Relaxed structures from a DFT study of these cases:
- W on Ga's site with added H near the interface of amorphous SiO2 on amorphous InGaZnO4 (model 2)
- W on Ga's site near the interface of amorphous SiO2 on amorphous InGaZnO4 (model 2)

They can include metastable forms and reference structures, such as a clean host or a free molecule. Learned potentials proposed many of the starting structures, and made any amorphous part.

A periodic cell (Ga19HIn20O150Si35WZn20, charge +4), relaxed in HSE06:
246
Lattice="11 0 0 0 11 0 0 0 26.7144" pbc="T T T"
In 8.363 5.727 0.044
O 6.992 1.381 0.089
Zn 10.731 3.532 0.647
O 7.284 3.87 0.561
O 6.687 6.886 0.688
Zn 5.803 0.093 0.802
O 9.64 10.517 0.789
O 6.721 9.428 0.882
Ga 2.543 10.536 1.028
Zn 2.737 7.628 1.108
O 9.812 7.844 1.266
Zn 2.386 2.599 1.687
O 3.97 6.332 1.702
O 4.19 0.078 1.775
O 1.516 9.18 1.766
O 1.062 4.121 2.04
Zn 10.509 0.672 2.112
O 1.521 0.905 2.14
O 9.774 2.519 2.117
O 9.055 5.385 2.072
In 8.487 9.195 2.123
Zn 10.75 6.558 2.304
In 7.96 3.522 2.603
In 5.754 6.696 2.567
O 3.55 3.368 2.95
O 1.496 6.856 2.983
In 2.846 5.282 3.139
O 6.645 2.105 3.345
O 7.471 7.737 3.424
O 9.04 10.82 3.391
Ga 4.573 10.396 3.482
Ga 1.674 8.603 3.585
In 0.047 3.487 3.733
O 6.806 5.163 3.698
Ga 8.51 6.082 3.809
O 3.555 8.89 3.78
O 6.365 10.3 3.834
Zn 4.847 2.497 4.034
Zn 1.912 0.713 4.062
Ga 7.521 0.719 4.158
O 9.205 4.13 4.431
O 4.497 6.372 4.39
O 10.057 6.843 4.402
O 3.826 0.722 4.542
O 0.866 10.001 4.537
O 0.49 1.803 4.827
O 1.568 4.683 5.09
Zn 6.901 8.747 5.128
Zn 9.989 10.917 5.146
Ga 5.762 5.298 5.37
Ga 3.782 7.811 5.433
O 8.578 1.349 5.564
O 4.625 3.779 5.572
O 1.841 7.841 5.577
In 0.296 6.328 5.966
Ga 2.867 3.796 6.14
O 5.063 9.116 6.084
O 8.374 9.645 6.101
O 6.703 6.868 6.212
In 8.934 3.288 6.364
Ga 1.103 9.497 6.387
O 7.017 4.338 6.525
In 4.295 0.171 6.59
O 6.073 1.119 6.602
Ga 0.788 1.653 6.725
O 2.61 2.005 6.706
O 0.017 10.998 6.887
O 4.072 6.707 6.969
O 9.551 5.361 7.088
Zn 7.813 0.453 7.241
O 2.644 10.062 7.221
Zn 6.11 2.859 7.428
O 10.757 2.962 7.435
Ga 7.783 5.904 7.373
O 10.881 8.396 7.443
Zn 5.482 7.905 7.605
Ga 9.089 8.884 7.571
O 2.895 4.333 7.899
O 0.988 6.115 8.074
O 8.057 2.321 8.206
Ga 2.917 6.151 8.24
Zn 10.894 4.563 8.441
O 8.291 7.477 8.473
Zn 3.226 2.61 8.73
O 4.308 0.724 8.83
O 8.415 10.165 8.812
Ga 0.661 7.769 9.12
O 5.29 3.2 9.238
O 7.361 5.258 9.153
O 2.562 7.801 9.197
In 2.607 10.515 9.211
O 1.76 1.448 9.398
O 5.463 8.344 9.45
Ga 8.739 2.7 9.837
O 4.25 5.926 9.891
Ga 8.817 6.234 9.917
Ga 5.811 4.8 10.004
O 0.694 9.606 9.968
Zn 9.926 10.492 10.03
O 9.708 4.354 10.212
In 5.538 1.402 10.347
O 10.404 7.162 10.346
In 7.232 8.986 10.259
H 3.635 5.292 10.35
O 9.926 1.418 10.476
Ga 3.957 7.868 10.579
O 2.944 3.949 10.688
Ga 0.7 1.573 10.807
O 3.46 9.806 11.02
O 7.438 2.208 11.138
O 7.924 7.143 11.303
O 6.227 10.664 11.346
O 8.857 9.72 11.578
O 6.04 4.828 11.805
O 2.501 7.421 11.879
In 1.575 9.36 11.912
O 4.161 1.985 12.027
O 1.038 3.037 12.021
Zn 10.536 4.492 12.037
O 0.986 0.429 12.21
W 2.96 3.282 12.299
O 5.087 7.878 12.262
In 7.887 0.463 12.434
In 9.685 7.868 12.414
Zn 6.856 3.409 12.776
In 4.669 9.915 12.757
In 6.76 6.463 12.929
O 10.641 6.1 12.996
O 3.546 4.669 13.18
In 3.532 6.754 13.491
O 0.284 8.824 13.565
O 6.634 1.757 13.679
O 8.003 4.758 13.732
O 9.395 0.649 13.848
In 0.421 1.698 13.776
O 10.228 3.409 13.847
O 2.641 9.811 13.825
O 8.202 7.654 13.997
O 2.315 2.604 14.288
O 5.865 10.432 14.274
O 5.366 6.422 14.492
Si 1.259 9.6 14.639
Zn 0.391 6.021 14.688
Si 9.067 4.1 14.753
Si 5.902 0.925 14.889
O 0.393 10.937 15.121
O 4.417 1.449 15.242
O 2.149 6.515 15.193
Si 9.711 10.938 15.272
Si 8.175 8.165 15.537
O 8.976 9.562 15.513
Si 3.268 2.497 15.666
O 8.258 3.109 15.698
O 9.944 5.098 15.81
Si 5.385 7.204 15.922
O 4.032 8.115 15.85
O 1.462 8.85 16.041
O 4.002 3.878 16.113
O 6.648 8.181 16.059
O 6.819 0.995 16.221
Si 2.534 7.676 16.312
O 9.436 0.93 16.482
O 8.965 7.258 16.597
Si 8.116 1.834 16.682
O 2.296 1.997 16.843
O 5.266 6.074 17.043
Si 9.421 5.865 17.241
Si 4.734 4.58 17.395
O 2.523 7.296 17.835
O 6.005 3.737 17.897
O 8.273 5.008 17.93
O 0.507 0.672 18.219
O 8.12 2.357 18.186
O 10.626 6.152 18.245
Si 1.784 1.681 18.357
Si 7.458 3.768 18.612
O 3.682 4.686 18.591
O 1.318 3.031 19.12
O 2.948 0.919 19.198
O 9.914 9.632 19.269
Si 2.61 7.777 19.395
O 3.096 9.296 19.537
Si 10.828 10.97 19.518
Si 10.903 6.457 19.843
O 1.153 7.458 19.98
Si 3.817 5.24 20.116
O 3.659 6.837 20.136
O 7.483 3.853 20.203
Si 2.673 10.695 20.246
O 9.901 1.043 20.308
O 0.16 4.997 20.499
O 9.701 7.312 20.512
O 1.085 10.614 20.482
Si 1.256 3.791 20.559
Si 9.325 8.889 20.63
O 5.274 5.027 20.68
O 2.676 4.466 20.934
O 7.733 8.963 20.949
Si 6.52 4.361 21.406
O 0.977 2.684 21.7
O 3.378 10.967 21.659
O 7.773 0.464 21.82
Si 9.389 0.513 21.753
O 9.879 9.918 21.811
Si 7.221 9.956 22.149
O 5.63 9.843 22.173
O 5.938 3.123 22.259
O 7.265 5.454 22.292
Si 4.416 10.652 22.847
O 10.002 1.445 22.916
Si 0.428 2.191 23.122
O 9.56 4.963 23.418
O 8.784 7.378 23.362
O 5.006 1 23.52
Si 8.213 5.866 23.522
Si 5.367 2.56 23.634
O 7.799 9.71 23.658
O 1.331 1.179 24.032
O 3.752 9.785 24.039
O 3.986 3.276 24.17
O 0.422 3.428 24.15
O 0.918 5.943 24.281
Si 8.827 8.658 24.34
Si 10.745 4.841 24.475
O 6.509 2.845 24.765
O 3.214 7.297 24.751
O 10.261 9.187 24.788
O 7.502 5.649 24.929
Si 3.958 8.674 25.185
Si 2.065 6.327 25.347
O 5.547 8.381 25.369
Si 1.15 1.298 25.638
Si 3.482 3.487 25.681
O 8.13 8.208 25.77
O 2.789 4.929 25.879
O 10.21 4.855 26.038
O 10.715 1.845 26.213
O 2.345 2.367 26.247
O 1.44 10.848 26.286
Si 6.38 2.874 26.373
Zn 8.942 0.976 26.504
Si 6.684 8.224 26.474
O 1.335 7.132 26.557
O 4.767 3.12 26.661
In 0.017 8.978 26.666
O 3.492 9.16 26.663

A periodic cell (Ga19HIn20O150Si35WZn20, charge +3, net moment 1 μB), relaxed in HSE06:
246
Lattice="11 0 0 0 11 0 0 0 26.7144" pbc="T T T"
O 6.993 1.41 0.101
In 8.379 5.759 0.058
Zn 10.737 3.536 0.64
O 7.275 3.896 0.568
O 6.676 6.896 0.685
Zn 5.813 0.119 0.822
O 9.645 10.519 0.804
O 6.721 9.445 0.873
Ga 2.536 10.523 1.031
Zn 2.713 7.596 1.125
O 9.783 7.829 1.244
Zn 2.397 2.575 1.697
O 3.97 6.297 1.684
O 4.189 0.07 1.77
O 1.483 9.178 1.756
O 1.073 4.094 2.03
O 1.528 0.887 2.141
O 9.763 2.495 2.076
O 9.072 5.368 2.061
In 8.475 9.197 2.129
Zn 10.515 0.648 2.166
Zn 10.742 6.574 2.31
In 7.961 3.498 2.599
In 5.75 6.67 2.559
O 3.569 3.345 2.948
O 1.515 6.848 2.931
In 2.854 5.258 3.14
O 6.65 2.087 3.366
O 7.482 7.711 3.408
O 9.04 10.806 3.404
Ga 4.589 10.363 3.47
Ga 1.678 8.59 3.576
In 0.055 3.484 3.724
O 6.814 5.141 3.677
O 3.566 8.855 3.728
Ga 8.52 6.054 3.801
O 6.388 10.28 3.801
Zn 1.932 0.701 4.07
Zn 4.846 2.47 4.057
Ga 7.513 0.708 4.212
O 9.204 4.098 4.403
O 4.509 6.338 4.369
O 10.08 6.815 4.369
O 3.848 0.684 4.54
O 0.875 9.992 4.523
O 0.511 1.803 4.798
O 1.593 4.69 5.073
Zn 6.94 8.722 5.108
Zn 9.971 10.835 5.174
Ga 5.781 5.269 5.361
Ga 3.786 7.775 5.406
O 1.854 7.83 5.527
O 8.62 1.314 5.583
O 4.63 3.769 5.585
In 0.305 6.331 5.972
O 5.084 9.074 6.005
O 8.419 9.594 6.091
Ga 2.869 3.811 6.157
O 6.735 6.824 6.18
In 8.967 3.257 6.357
Ga 1.127 9.486 6.377
O 6.136 1.076 6.531
O 7.047 4.303 6.489
In 4.36 0.1 6.576
Ga 0.806 1.642 6.699
O 2.623 2.006 6.66
O 4.072 6.671 6.939
O 0.051 10.987 6.871
O 9.602 5.312 7.014
O 2.677 10.024 7.202
Zn 7.862 0.434 7.301
Ga 7.84 5.866 7.344
Zn 6.148 2.819 7.397
O 10.789 2.949 7.41
O 10.916 8.386 7.418
Zn 5.535 7.852 7.527
Ga 9.107 8.864 7.604
O 2.88 4.305 7.942
O 1.025 6.113 8.043
O 8.076 2.311 8.201
Ga 2.963 6.133 8.274
Zn 10.948 4.547 8.424
O 8.39 7.383 8.412
Zn 3.275 2.537 8.637
O 4.34 0.709 8.728
O 8.434 10.132 8.824
O 7.438 5.194 9.109
Ga 0.709 7.774 9.105
O 5.279 3.192 9.19
O 2.598 7.757 9.242
In 2.617 10.532 9.186
O 5.496 8.455 9.285
O 1.783 1.47 9.357
Ga 8.749 2.725 9.847
O 4.355 5.954 9.82
Ga 8.898 6.209 9.89
Ga 5.875 4.777 9.952
O 0.726 9.605 9.951
Zn 9.924 10.49 10.076
O 9.786 4.361 10.171
In 5.56 1.386 10.279
O 10.492 7.146 10.338
H 3.782 5.403 10.442
In 7.129 8.961 10.44
O 9.955 1.442 10.452
Ga 4.111 7.917 10.525
Ga 0.746 1.615 10.793
O 3.51 9.838 10.959
O 7.42 2.25 11.102
O 3.104 4.356 11.22
O 8.044 7.101 11.271
O 6.222 10.752 11.358
O 8.839 9.741 11.609
O 3.895 1.757 11.721
O 6.12 4.889 11.729
O 5.568 8.122 11.908
In 1.658 9.377 11.894
O 1.085 3.029 12.024
Zn 10.69 4.502 12.007
O 2.876 7.57 12.015
O 0.917 0.406 12.166
In 7.881 0.561 12.393
In 9.734 7.872 12.39
W 3.134 3.161 12.494
In 4.67 9.834 12.757
In 6.745 6.53 12.855
Zn 6.561 3.498 12.971
O 10.704 6.108 12.986
O 4.439 3.78 13.483
In 3.2 6.176 13.486
O 0.349 8.825 13.511
In 0.339 1.725 13.691
O 6.545 1.732 13.675
O 10.161 3.457 13.833
O 7.851 4.784 13.847
O 2.642 9.955 13.814
O 9.337 0.703 13.863
O 8.245 7.609 13.962
O 2.26 2.614 14.324
O 5.162 6.603 14.263
O 5.799 10.393 14.307
Si 1.271 9.649 14.604
Zn 0.324 5.977 14.732
Si 8.988 4.104 14.755
Si 5.843 0.885 14.895
O 0.349 10.958 15.076
O 4.359 1.403 15.281
Si 9.677 10.937 15.255
O 2.035 6.453 15.387
Si 8.142 8.149 15.483
O 8.953 9.544 15.452
Si 3.229 2.465 15.697
O 8.25 3.064 15.708
O 9.864 5.104 15.831
Si 5.284 7.233 15.766
O 3.965 8.147 15.934
O 6.589 8.157 15.91
O 1.437 8.895 16.008
O 6.767 0.979 16.225
O 3.919 3.845 16.172
Si 2.47 7.706 16.36
O 9.379 0.866 16.514
O 8.875 7.276 16.618
Si 8.074 1.798 16.688
O 5.279 6.023 16.821
O 2.242 1.954 16.857
Si 9.354 5.885 17.25
Si 4.71 4.612 17.364
O 5.952 3.757 17.919
O 2.441 7.403 17.906
O 8.233 5.004 17.956
O 8.056 2.341 18.191
O 0.462 0.676 18.255
O 10.557 6.191 18.261
Si 1.736 1.688 18.373
Si 7.412 3.76 18.613
O 3.686 4.837 18.571
O 1.277 3.059 19.105
O 2.896 0.957 19.25
O 9.886 9.639 19.305
Si 2.547 7.831 19.462
O 3.043 9.343 19.642
Si 10.78 10.988 19.553
Si 10.85 6.482 19.856
O 1.088 7.492 20.043
Si 3.796 5.303 20.12
O 7.434 3.845 20.209
O 3.6 6.893 20.206
O 9.832 1.054 20.326
Si 2.618 10.75 20.314
Si 1.23 3.816 20.545
O 0.13 5.018 20.501
O 9.638 7.32 20.537
O 1.028 10.673 20.547
O 5.245 5.074 20.702
Si 9.279 8.9 20.657
O 2.659 4.479 20.901
O 7.684 8.992 20.965
Si 6.486 4.373 21.41
O 3.331 0.036 21.723
O 0.956 2.703 21.688
Si 9.348 0.529 21.781
O 9.829 9.931 21.841
O 7.733 0.488 21.87
O 5.585 9.874 22.191
Si 7.178 9.976 22.174
O 5.896 3.136 22.26
O 7.25 5.447 22.305
O 9.991 1.462 22.927
Si 4.383 10.684 22.887
Si 0.422 2.204 23.115
O 9.558 4.975 23.411
O 8.763 7.386 23.359
Si 8.205 5.868 23.527
O 4.997 1.017 23.568
Si 5.353 2.581 23.649
O 7.758 9.707 23.677
O 1.33 1.192 24.022
O 0.425 3.443 24.139
O 3.727 9.805 24.072
O 3.973 3.302 24.176
O 0.913 5.956 24.266
Si 8.808 8.663 24.342
Si 10.743 4.852 24.468
O 3.209 7.301 24.743
O 6.501 2.874 24.77
O 10.243 9.191 24.786
O 7.513 5.649 24.941
Si 3.944 8.675 25.201
Si 2.054 6.338 25.34
O 5.536 8.39 25.37
Si 1.153 1.3 25.631
Si 3.471 3.501 25.689
O 8.118 8.206 25.77
O 2.769 4.939 25.881
O 10.215 4.863 26.03
O 10.721 1.855 26.197
O 2.346 2.369 26.242
O 1.448 10.851 26.274
Si 6.377 2.9 26.379
O 1.321 7.143 26.543
Si 6.673 8.235 26.476
Zn 8.957 1.017 26.571
O 4.761 3.139 26.663
In 0.004 8.986 26.668
O 3.477 9.135 26.683

A periodic cell (Ga19HIn20O150Si35WZn20, charge +2), relaxed in HSE06:
246
Lattice="11 0 0 0 11 0 0 0 26.7144" pbc="T T T"
In 8.361 5.739 0.033
Zn 8.946 1.161 0.108
O 6.91 1.441 0.147
Zn 10.664 3.502 0.618
O 7.207 3.941 0.574
O 6.696 6.909 0.673
Zn 5.783 0.106 0.826
O 9.662 10.507 0.821
O 6.723 9.449 0.876
Ga 2.525 10.53 1.037
Zn 2.727 7.6 1.123
O 9.806 7.816 1.255
Zn 2.312 2.61 1.675
O 4.011 6.315 1.678
O 4.17 0.067 1.791
O 9.498 2.328 1.759
O 1.49 9.177 1.762
O 0.935 4.058 2.036
O 9.075 5.345 2.029
O 1.505 0.894 2.144
In 8.502 9.204 2.119
Zn 10.518 0.64 2.218
Zn 10.793 6.505 2.236
In 5.792 6.696 2.549
In 7.949 3.477 2.579
O 3.487 3.355 2.947
O 1.552 6.83 2.905
In 2.947 5.31 3.189
O 6.628 2.095 3.399
O 7.517 7.719 3.402
O 9.035 10.818 3.418
Ga 4.588 10.366 3.489
Ga 1.675 8.579 3.575
O 6.843 5.152 3.673
Ga 8.545 6.058 3.75
O 3.563 8.859 3.739
O 6.387 10.277 3.808
In 0.19 3.611 3.893
Zn 4.811 2.477 4.028
Zn 1.933 0.7 4.068
Ga 7.499 0.713 4.232
O 9.227 3.997 4.344
O 10.136 6.717 4.335
O 4.544 6.373 4.363
O 3.846 0.693 4.545
O 0.868 9.989 4.516
O 0.534 1.817 4.8
O 1.633 4.732 5.106
Zn 6.942 8.72 5.117
Zn 9.949 10.801 5.198
Ga 5.806 5.272 5.357
Ga 3.796 7.801 5.417
O 4.617 3.807 5.514
O 1.856 7.834 5.515
O 8.611 1.286 5.612
In 0.287 6.386 6.032
O 5.094 9.092 6.014
O 8.459 9.541 6.06
Ga 2.902 3.811 6.183
O 6.731 6.821 6.184
In 8.969 3.245 6.338
Ga 1.136 9.493 6.373
O 7.048 4.287 6.482
In 4.352 0.142 6.604
O 6.147 1.078 6.56
Ga 0.834 1.637 6.721
O 2.649 2.01 6.662
O 4.064 6.682 6.931
O 0.061 10.989 6.87
O 9.592 5.309 6.982
O 2.682 10.031 7.196
Zn 7.869 0.448 7.348
O 10.824 2.991 7.342
Ga 7.838 5.861 7.348
O 10.923 8.364 7.391
Zn 6.201 2.804 7.463
Zn 5.531 7.857 7.538
Ga 9.11 8.856 7.607
O 2.925 4.319 7.946
O 1.019 6.094 8.065
O 8.115 2.335 8.204
Ga 2.97 6.145 8.284
Zn 10.907 4.543 8.441
O 8.405 7.372 8.407
Zn 3.273 2.58 8.722
O 4.317 0.737 8.751
O 8.447 10.142 8.798
O 7.429 5.198 9.098
Ga 0.706 7.773 9.122
O 5.313 3.174 9.208
O 2.59 7.764 9.222
In 2.6 10.547 9.189
O 1.736 1.482 9.303
O 5.485 8.443 9.293
O 4.341 5.957 9.83
Ga 8.73 2.735 9.88
Ga 8.88 6.21 9.914
O 0.712 9.604 9.924
Ga 5.868 4.779 9.962
Zn 9.919 10.501 10.085
O 9.777 4.37 10.172
O 10.483 7.146 10.342
In 5.475 1.385 10.374
O 9.952 1.453 10.43
H 3.786 5.328 10.4
In 7.093 8.955 10.479
Ga 4.081 7.924 10.554
Ga 0.746 1.634 10.781
O 3.504 9.85 10.937
O 3.296 4.08 10.999
O 7.408 2.245 11.128
O 8.025 7.111 11.279
O 6.216 10.746 11.372
O 8.832 9.74 11.599
O 6.199 4.893 11.711
O 3.809 1.589 11.808
O 5.553 8.141 11.911
In 1.647 9.379 11.888
O 1.099 3.036 11.993
Zn 10.749 4.507 12.031
O 2.846 7.612 12.014
O 0.872 0.392 12.13
In 7.877 0.54 12.41
In 9.714 7.875 12.408
W 3.202 3.156 12.49
In 4.621 9.834 12.78
In 6.699 6.533 12.875
Zn 6.642 3.477 12.95
O 10.654 6.11 13
O 4.608 3.608 13.399
In 3.017 5.998 13.381
O 0.339 8.832 13.519
In 0.378 1.723 13.679
O 6.595 1.702 13.701
O 2.629 9.988 13.809
O 9.351 0.699 13.858
O 10.2 3.449 13.865
O 7.88 4.774 13.852
O 8.221 7.617 13.959
O 5.109 6.584 14.232
O 2.308 2.56 14.314
O 5.81 10.369 14.301
Si 1.27 9.652 14.606
Zn 0.338 5.963 14.726
Si 9.009 4.097 14.767
Si 5.871 0.855 14.904
O 0.352 10.964 15.075
Si 9.682 10.935 15.249
O 4.392 1.361 15.32
O 1.983 6.447 15.464
Si 8.114 8.153 15.48
O 8.938 9.549 15.452
Si 3.256 2.431 15.687
O 8.262 3.057 15.72
Si 5.251 7.213 15.719
O 9.862 5.105 15.847
O 3.95 8.139 15.947
O 6.56 8.143 15.891
O 1.444 8.922 16.017
O 3.946 3.816 16.149
O 6.795 0.946 16.238
Si 2.452 7.707 16.37
O 9.399 0.86 16.518
O 8.848 7.279 16.62
Si 8.091 1.787 16.691
O 5.284 6.012 16.794
O 2.265 1.94 16.859
Si 9.35 5.896 17.249
Si 4.72 4.605 17.334
O 5.958 3.758 17.917
O 2.429 7.45 17.93
O 8.246 5.005 17.977
O 8.064 2.334 18.194
O 0.477 0.667 18.255
O 10.549 6.223 18.264
Si 1.749 1.683 18.366
O 3.69 4.835 18.542
Si 7.418 3.755 18.609
O 1.275 3.057 19.087
O 2.9 0.961 19.265
O 9.896 9.639 19.309
Si 2.551 7.841 19.482
Si 10.788 10.99 19.552
O 3.054 9.347 19.699
Si 10.851 6.491 19.857
Si 3.798 5.3 20.089
O 1.096 7.488 20.076
O 7.432 3.825 20.209
O 3.613 6.889 20.2
O 9.834 1.057 20.317
Si 2.619 10.763 20.335
Si 1.229 3.818 20.524
O 0.125 5.017 20.487
O 9.641 7.327 20.548
O 1.028 10.684 20.56
O 5.241 5.055 20.683
Si 9.281 8.907 20.66
O 2.657 4.484 20.873
O 7.686 9.008 20.963
Si 6.482 4.368 21.399
O 3.328 0.065 21.744
O 0.967 2.704 21.668
Si 9.356 0.54 21.777
O 9.829 9.94 21.844
O 7.74 0.504 21.869
O 5.589 9.902 22.195
Si 7.184 9.993 22.174
O 5.894 3.145 22.274
O 7.243 5.456 22.282
O 10.006 1.476 22.914
Si 4.386 10.703 22.898
Si 0.436 2.216 23.102
O 8.75 7.397 23.34
O 9.549 4.986 23.394
Si 8.196 5.88 23.505
O 4.992 1.032 23.589
Si 5.34 2.599 23.662
O 7.766 9.717 23.672
O 1.352 1.208 24.006
O 0.442 3.472 24.104
O 3.734 9.81 24.076
O 3.953 3.318 24.173
O 0.893 5.987 24.262
Si 8.819 8.671 24.33
Si 10.736 4.864 24.45
O 3.202 7.313 24.748
O 6.471 2.899 24.793
O 10.271 9.155 24.763
O 7.496 5.666 24.915
Si 3.95 8.682 25.205
Si 2.035 6.356 25.338
O 5.542 8.393 25.367
Si 1.153 1.298 25.616
Si 3.442 3.517 25.685
O 8.13 8.224 25.762
O 2.736 4.952 25.876
O 10.2 4.866 26.008
O 10.735 1.859 26.151
O 2.336 2.377 26.24
O 1.463 10.851 26.263
Si 6.325 2.92 26.401
Si 6.687 8.25 26.468
O 1.318 7.153 26.553
O 4.715 3.178 26.674
In 10.988 9.002 26.665
O 3.491 9.142 26.689

A periodic cell (Ga19HIn20O150Si35WZn20, charge +2), relaxed in HSE06:
246
Lattice="11 0 0 0 11 0 0 0 26.7144" pbc="T T T"
In 8.368 5.781 0.037
In 0.019 9.075 -0.002
Zn 9.017 1.195 0.183
O 6.966 1.478 0.164
Zn 10.711 3.557 0.593
O 7.218 3.983 0.558
O 6.684 6.934 0.686
Zn 5.853 0.141 0.847
O 6.797 9.486 0.889
O 9.759 10.583 0.942
Ga 2.56 10.579 1.041
Zn 2.735 7.652 1.118
O 9.809 7.865 1.265
Zn 2.356 2.638 1.687
O 3.992 6.358 1.686
O 4.238 0.054 1.775
O 9.524 2.432 1.764
O 1.523 9.204 1.76
O 0.989 4.128 2.01
O 1.647 0.909 2.118
O 9.06 5.395 2.054
In 8.543 9.245 2.177
Zn 10.759 6.571 2.283
Zn 10.596 0.78 2.37
In 7.923 3.514 2.572
In 5.772 6.719 2.568
O 3.511 3.406 2.968
O 1.513 6.875 2.96
In 2.895 5.337 3.158
O 6.626 2.104 3.384
O 7.491 7.737 3.436
Ga 4.572 10.377 3.478
O 8.996 10.826 3.489
Ga 1.675 8.64 3.577
O 6.793 5.162 3.685
In 0.103 3.656 3.807
Ga 8.508 6.07 3.79
O 3.557 8.868 3.752
O 6.355 10.281 3.851
Zn 4.828 2.511 4.033
Ga 7.481 0.71 4.227
Zn 1.942 0.838 4.16
O 0.212 1.69 4.26
O 9.177 4.081 4.375
O 4.495 6.369 4.377
O 10.085 6.775 4.379
O 3.866 0.729 4.523
O 0.902 10.046 4.543
Zn 10.106 0.211 5.13
O 1.547 4.695 5.103
Zn 6.89 8.746 5.143
Ga 5.744 5.275 5.378
Ga 3.754 7.797 5.431
O 8.537 1.356 5.623
O 4.575 3.781 5.58
O 1.825 7.857 5.552
In 0.294 6.381 6.012
O 5.015 9.1 6.052
Ga 2.811 3.732 6.164
O 6.694 6.824 6.204
O 8.257 9.631 6.215
O 2.442 1.925 6.424
In 8.966 3.263 6.359
Ga 1.066 9.525 6.365
O 7.031 4.302 6.489
In 4.285 0.175 6.572
O 6.08 1.083 6.619
O 10.998 0.037 6.907
O 4.04 6.654 6.939
O 9.584 5.314 7.026
O 2.605 10.104 7.192
Zn 7.814 0.389 7.293
Ga 0.905 1.547 7.372
Zn 6.177 2.823 7.439
O 10.81 2.98 7.405
Ga 7.805 5.863 7.359
O 10.879 8.393 7.412
Zn 5.494 7.856 7.544
Ga 9.065 8.874 7.63
O 2.83 4.243 7.931
O 1.042 6.119 8.088
O 8.096 2.299 8.218
Ga 2.995 6.102 8.32
Zn 10.917 4.577 8.434
O 8.382 7.371 8.426
O 4.231 0.797 8.785
O 8.42 10.104 8.911
Zn 3.335 2.716 8.987
O 7.4 5.201 9.124
Ga 0.701 7.787 9.101
O 1.649 1.443 9.185
O 5.363 3.192 9.215
O 2.591 7.858 9.205
In 2.69 10.401 9.199
O 5.462 8.494 9.291
O 4.276 5.969 9.803
Ga 8.727 2.723 9.867
Ga 5.781 4.859 9.949
Ga 8.874 6.199 9.893
O 0.716 9.616 9.956
Zn 9.912 10.473 10.129
O 9.767 4.359 10.186
In 5.534 1.374 10.32
O 10.485 7.144 10.336
O 9.961 1.443 10.436
In 7.12 8.946 10.433
Ga 4.113 7.807 10.524
H 3.412 4.821 10.585
Ga 0.75 1.611 10.762
O 3.191 3.881 10.788
O 3.517 9.836 11
O 7.437 2.231 11.167
O 8.037 7.086 11.281
O 6.211 10.731 11.364
O 3.807 1.711 11.687
O 6.097 4.872 11.727
O 8.834 9.715 11.66
O 5.577 8.085 11.905
In 1.663 9.341 11.883
O 1.083 3.007 12.004
Zn 10.717 4.484 11.995
O 2.87 7.566 12.02
O 0.929 0.392 12.121
In 7.859 0.49 12.431
In 9.733 7.835 12.385
W 3.163 3.124 12.592
Zn 6.7 3.425 12.848
In 4.655 9.761 12.776
In 6.727 6.491 12.855
O 10.741 6.085 12.97
In 3.127 5.956 13.289
O 4.589 3.523 13.458
O 0.333 8.822 13.485
In 0.328 1.679 13.649
O 6.588 1.69 13.705
O 7.907 4.717 13.807
O 2.632 9.948 13.82
O 9.351 0.687 13.873
O 10.234 3.439 13.89
O 8.263 7.532 13.964
O 5.11 6.51 14.214
O 2.305 2.583 14.315
O 5.818 10.354 14.298
Si 1.264 9.61 14.59
Zn 0.327 5.92 14.724
Si 9.015 4.066 14.765
Si 5.864 0.841 14.902
O 0.354 10.923 15.079
O 4.369 1.327 15.31
O 2.057 6.382 15.304
Si 9.682 10.9 15.256
O 8.932 9.514 15.419
Si 8.124 8.111 15.463
Si 3.267 2.415 15.711
O 8.28 3.029 15.725
Si 5.257 7.168 15.692
O 9.853 5.105 15.835
O 6.56 8.106 15.834
O 3.957 8.102 15.894
O 1.411 8.81 15.97
O 6.775 0.945 16.243
O 3.964 3.795 16.153
Si 2.466 7.627 16.287
O 9.379 0.811 16.528
O 8.833 7.269 16.64
Si 8.087 1.762 16.7
O 2.24 1.944 16.846
O 5.297 5.987 16.786
Si 4.742 4.581 17.342
Si 9.344 5.882 17.252
O 2.432 7.333 17.842
O 5.977 3.726 17.911
O 8.247 4.978 17.965
O 0.469 0.677 18.249
O 8.074 2.309 18.202
O 10.551 6.199 18.254
Si 1.744 1.685 18.369
O 3.713 4.802 18.545
Si 7.431 3.732 18.619
O 1.299 3.063 19.091
O 2.911 0.951 19.23
O 9.891 9.641 19.306
Si 2.561 7.812 19.382
O 3.049 9.332 19.538
Si 10.796 10.982 19.549
Si 10.867 6.488 19.844
O 1.113 7.492 20.001
Si 3.824 5.304 20.085
O 3.628 6.895 20.134
O 7.447 3.827 20.212
O 9.869 1.06 20.327
Si 2.642 10.719 20.269
Si 1.256 3.823 20.533
O 0.154 5.023 20.483
O 9.671 7.329 20.546
O 1.055 10.643 20.518
O 5.274 5.09 20.671
Si 9.304 8.908 20.672
O 2.684 4.495 20.876
O 7.714 9.001 20.986
Si 6.508 4.399 21.404
O 0.992 2.71 21.67
O 3.363 10.978 21.674
Si 9.387 0.545 21.789
O 9.867 9.946 21.843
O 7.771 0.502 21.869
O 5.625 9.894 22.205
Si 7.217 9.995 22.195
O 5.912 3.183 22.274
O 7.283 5.492 22.264
O 10.031 1.491 22.917
Si 4.401 10.694 22.871
Si 0.457 2.238 23.113
O 9.585 5.02 23.373
O 8.788 7.424 23.352
O 4.97 1.059 23.517
Si 8.229 5.905 23.503
Si 5.348 2.615 23.651
O 7.8 9.735 23.692
O 1.378 1.235 24.007
O 0.46 3.505 24.097
O 3.752 9.824 24.063
O 3.975 3.349 24.168
O 0.931 6.015 24.256
Si 10.763 4.903 24.443
Si 8.846 8.687 24.36
O 6.485 2.877 24.782
O 3.244 7.332 24.755
O 10.281 9.198 24.808
O 7.522 5.667 24.904
Si 3.976 8.711 25.21
Si 2.064 6.388 25.345
O 5.573 8.454 25.385
Si 1.186 1.323 25.622
Si 3.468 3.544 25.684
O 8.148 8.206 25.773
O 2.763 4.979 25.877
O 10.214 4.915 25.995
O 10.773 1.9 26.154
O 2.369 2.403 26.228
O 1.491 10.87 26.25
Si 6.356 2.938 26.394
O 1.337 7.186 26.549
Si 6.711 8.282 26.494
O 4.745 3.199 26.666
O 3.503 9.175 26.682
